Relaxed structures from a DFT study of Ge (Fd-3m); in biaxial tension in (110)

They can include metastable forms, forms that only their symmetry keeps from distorting, and reference structures, such as a clean host or a free molecule. Many lattices were held, and may come from another functional.

The crystal (Ge), relaxed in r2SCAN with its biaxial tensile strain held at 0.8% and its other strains free:
{"group": "Imma", "cell": {"a": 4.005, "b": 4.049, "c": 5.726}, "sites": [["Ge", "4e", 0, 0.25, 0.8756]]}

The crystal (Ge), relaxed in r2SCAN with its biaxial tensile strain held at 2% and its other strains free:
{"group": "Imma", "cell": {"a": 3.988, "b": 4.097, "c": 5.795}, "sites": [["Ge", "4e", 0, 0.25, 0.6236]]}

The crystal (Ge), relaxed in r2SCAN with its biaxial tensile strain held at 4% and its other strains free:
{"group": "Imma", "cell": {"a": 3.964, "b": 4.178, "c": 5.908}, "sites": [["Ge", "4e", 0, 0.25, 0.8776]]}

The crystal (Ge), relaxed in r2SCAN with its biaxial tensile strain held at 6% and its other strains free:
{"group": "Imma", "cell": {"a": 3.943, "b": 4.258, "c": 6.022}, "sites": [["Ge", "4e", 0, 0.25, 0.8786]]}

The crystal (Ge), relaxed in r2SCAN with its biaxial tensile strain held at 8% and its other strains free:
{"group": "Imma", "cell": {"a": 3.926, "b": 4.338, "c": 6.135}, "sites": [["Ge", "4e", 0, 0.25, 0.8791]]}

The crystal (Ge), relaxed in r2SCAN with its biaxial tensile strain held at 10% and its other strains free:
{"group": "Imma", "cell": {"a": 3.908, "b": 4.419, "c": 6.249}, "sites": [["Ge", "4e", 0, 0.25, 0.8796]]}

The crystal (Ge), relaxed in r2SCAN with its biaxial tensile strain held at 12% and its other strains free:
{"group": "Imma", "cell": {"a": 3.885, "b": 4.499, "c": 6.363}, "sites": [["Ge", "4e", 0, 0.25, 0.8805]]}

The crystal (Ge), relaxed in r2SCAN with its biaxial tensile strain held at 14% and its other strains free:
{"group": "Imma", "cell": {"a": 3.87, "b": 4.579, "c": 6.476}, "sites": [["Ge", "4e", 0, 0.25, 0.8805]]}

The crystal (Ge), relaxed in r2SCAN with its biaxial tensile strain held at 18% and its other strains free:
{"group": "Imma", "cell": {"a": 3.782, "b": 4.74, "c": 6.704}, "sites": [["Ge", "4e", 0, 0.25, 0.8823]]}

The crystal (Ge), relaxed in r2SCAN with its biaxial tensile strain held at 16% and its other strains free:
{"group": "Imma", "cell": {"a": 3.833, "b": 4.66, "c": 6.59}, "sites": [["Ge", "4e", 0, 0.25, 0.6189]]}

The crystal (Ge), relaxed in PBEsol with its biaxial tensile strain held at 0.8% and its other strains free:
{"group": "Imma", "cell": {"a": 3.999, "b": 4.045, "c": 5.721}, "sites": [["Ge", "4e", 0, 0.25, 0.6242]]}

The crystal (Ge), relaxed in PBEsol with its biaxial tensile strain held at 2% and its other strains free:
{"group": "Imma", "cell": {"a": 3.979, "b": 4.093, "c": 5.789}, "sites": [["Ge", "4e", 0, 0.25, 0.6232]]}

The crystal (Ge), relaxed in PBEsol with its biaxial tensile strain held at 4% and its other strains free:
{"group": "Imma", "cell": {"a": 3.952, "b": 4.173, "c": 5.902}, "sites": [["Ge", "4e", 0, 0.25, 0.8781]]}

The crystal (Ge), relaxed in PBEsol with its biaxial tensile strain held at 6% and its other strains free:
{"group": "Imma", "cell": {"a": 3.927, "b": 4.254, "c": 6.016}, "sites": [["Ge", "4e", 0, 0.25, 0.8793]]}

The crystal (Ge), relaxed in PBEsol with its biaxial tensile strain held at 8% and its other strains free:
{"group": "Imma", "cell": {"a": 3.899, "b": 4.334, "c": 6.129}, "sites": [["Ge", "4e", 0, 0.25, 0.8805]]}

The crystal (Ge), relaxed in PBEsol with its biaxial tensile strain held at 10% and its other strains free:
{"group": "Imma", "cell": {"a": 3.873, "b": 4.414, "c": 6.243}, "sites": [["Ge", "4e", 0, 0.25, 0.8814]]}

The crystal (Ge), relaxed in PBEsol with its biaxial tensile strain held at 12% and its other strains free:
{"group": "Imma", "cell": {"a": 3.851, "b": 4.494, "c": 6.356}, "sites": [["Ge", "4e", 0, 0.25, 0.6182]]}

The crystal (Ge), relaxed in PBEsol with its biaxial tensile strain held at 16% and its other strains free:
{"group": "Imma", "cell": {"a": 3.729, "b": 4.655, "c": 6.583}, "sites": [["Ge", "4e", 0, 0.25, 0.8856]]}

The crystal (Ge), relaxed in PBEsol with its biaxial tensile strain held at 14% and its other strains free:
{"group": "Imma", "cell": {"a": 3.801, "b": 4.575, "c": 6.47}, "sites": [["Ge", "4e", 0, 0.25, 0.8834]]}

The crystal (Ge), relaxed in RPBE with its biaxial tensile strain held at 0.8% and its other strains free:
{"group": "Imma", "cell": {"a": 4.1, "b": 4.147, "c": 5.865}, "sites": [["Ge", "4e", 0, 0.25, 0.6243]]}

The crystal (Ge), relaxed in RPBE with its biaxial tensile strain held at 2% and its other strains free:
{"group": "Imma", "cell": {"a": 4.084, "b": 4.196, "c": 5.934}, "sites": [["Ge", "4e", 0, 0.25, 0.8765]]}

The crystal (Ge), relaxed in RPBE with its biaxial tensile strain held at 4% and its other strains free:
{"group": "Imma", "cell": {"a": 4.061, "b": 4.279, "c": 6.051}, "sites": [["Ge", "4e", 0, 0.25, 0.8777]]}

The crystal (Ge), relaxed in RPBE with its biaxial tensile strain held at 6% and its other strains free:
{"group": "Imma", "cell": {"a": 4.04, "b": 4.361, "c": 6.167}, "sites": [["Ge", "4e", 0, 0.25, 0.6214]]}

The crystal (Ge), relaxed in RPBE with its biaxial tensile strain held at 8% and its other strains free:
{"group": "Imma", "cell": {"a": 4.018, "b": 4.443, "c": 6.283}, "sites": [["Ge", "4e", 0, 0.25, 0.8795]]}

The crystal (Ge), relaxed in RPBE with its biaxial tensile strain held at 10% and its other strains free:
{"group": "Imma", "cell": {"a": 3.997, "b": 4.525, "c": 6.4}, "sites": [["Ge", "4e", 0, 0.25, 0.6199]]}

The crystal (Ge), relaxed in RPBE with its biaxial tensile strain held at 12% and its other strains free:
{"group": "Imma", "cell": {"a": 3.98, "b": 4.608, "c": 6.516}, "sites": [["Ge", "4e", 0, 0.25, 0.8802]]}

The crystal (Ge), relaxed in RPBE with its biaxial tensile strain held at 14% and its other strains free:
{"group": "Imma", "cell": {"a": 3.945, "b": 4.69, "c": 6.633}, "sites": [["Ge", "4e", 0, 0.25, 0.8811]]}

The crystal (Ge), relaxed in RPBE with its biaxial tensile strain held at 17% and its other strains free:
{"group": "Imma", "cell": {"a": 3.846, "b": 4.813, "c": 6.807}, "sites": [["Ge", "4e", 0, 0.25, 0.8838]]}

The crystal (Ge), relaxed in RPBE with its biaxial tensile strain held at 16% and its other strains free:
{"group": "Imma", "cell": {"a": 3.889, "b": 4.772, "c": 6.749}, "sites": [["Ge", "4e", 0, 0.25, 0.8825]]}
